Relaxed structures from a DFT study of rutile TiO2; (110) film strained 25% of the way to the lattice of SnO2

They can include metastable forms, forms that only their symmetry keeps from distorting, and reference structures, such as a clean host or a free molecule. Many lattices were held, and may come from another functional. Learned potentials proposed many of the starting structures, and made any amorphous part.

A crystal, started in the rutile structure (TiO2), loosely relaxed in PBEsol while clamped as a (110) film:
{"group": "Ima2", "cell": {"a": 6.437, "b": 6.558, "c": 12.029}, "sites": [["O", "4b", 0.25, 0.0511, 0.8769], ["O", "4b", 0.25, 0.0538, 0.1249], ["O", "4b", 0.25, 0.0552, 0.6286], ["O", "4b", 0.25, 0.0569, 0.3773], ["O", "8c", 0.0547, 0.7476, 0.7519], ["O", "8c", 0.0549, 0.7475, 0.0019], ["Ti", "4b", 0.25, 0.2357, 0.7628], ["Ti", "4b", 0.25, 0.2414, 0.5124], ["Ti", "4b", 0.25, 0.7349, 0.6334], ["Ti", "4b", 0.25, 0.7418, 0.8835]]}

A crystal, started in the rutile structure (TiO2), relaxed in r2SCAN+rVV10 while clamped as a (110) film:
{"group": "Imma", "cell": {"a": 6.424, "b": 12.053, "c": 6.54}, "sites": [["O", "4e", 0, 0.25, 0.1941], ["O", "4e", 0, 0.25, 0.8054], ["O", "8h", 0, 0.0007, 0.8047], ["O", "16j", 0.1949, 0.1249, 0.4989], ["Ti", "4b", 0, 0, 0.5], ["Ti", "4e", 0, 0.25, 0.4779], ["Ti", "8h", 0, 0.1246, 0.9843]]}

A crystal, started in the rutile structure (TiO2), relaxed in LDA while clamped as a (110) film:
{"group": "Ima2", "cell": {"a": 6.374, "b": 6.498, "c": 11.949}, "sites": [["O", "4b", 0.25, 0.0533, 0.8809], ["O", "4b", 0.25, 0.0537, 0.6328], ["O", "4b", 0.25, 0.0556, 0.3821], ["O", "4b", 0.25, 0.0563, 0.1312], ["O", "8c", 0.0549, 0.748, 0.7567], ["O", "8c", 0.055, 0.7497, 0.5067], ["Ti", "4b", 0.25, 0.2319, 0.5116], ["Ti", "4b", 0.25, 0.244, 0.762], ["Ti", "4b", 0.25, 0.7322, 0.6331], ["Ti", "4b", 0.25, 0.7434, 0.3831]]}
